Relaxed crystal structures

Hf2ZnH2 (I4/mmm), relaxed in r2SCAN:
{"group": "I4/mmm", "cell": {"a": 3.163, "c": 12.289}, "sites": [["Hf", "4e", 0, 0, 0.3585], ["Zn", "2a", 0, 0, 0], ["H", "4d", 0, 0.5, 0.25]]}

HfBeZn (P-6m2), relaxed in r2SCAN:
{"group": "P-6m2", "cell": {"a": 4.013, "c": 3.18}, "sites": [["Hf", "1a", 0, 0, 0], ["Zn", "1d", "1/3", "2/3", 0.5], ["Be", "1f", "2/3", "1/3", 0.5]]}

HfBeZn (P-6m2), relaxed in r2SCAN:
{"group": "P-6m2", "cell": {"a": 3.998, "c": 6.413}, "sites": [["Hf", "1a", 0, 0, 0], ["Hf", "1b", 0, 0, 0.5], ["Zn", "2h", "1/3", "2/3", 0.267], ["Be", "2i", "2/3", "1/3", 0.2176]]}

Hf2Be2Zn (Cmmm), relaxed in r2SCAN:
{"group": "Cmmm", "cell": {"a": 3.714, "b": 12.311, "c": 3.248}, "sites": [["Zn", "2a", 0, 0, 0], ["Hf", "4j", 0, 0.3693, 0.5], ["Be", "4i", 0, 0.2042, 0]]}

Hf2BeZnB (Amm2), relaxed in r2SCAN:
{"group": "Amm2", "cell": {"a": 3.526, "b": 3.341, "c": 11.751}, "sites": [["Zn", "2a", 0, 0, 0], ["Hf", "2b", 0.5, 0, 0.3633], ["Hf", "2b", 0.5, 0, 0.6389], ["Be", "2a", 0, 0, 0.2106], ["B", "2a", 0, 0, 0.7951]]}
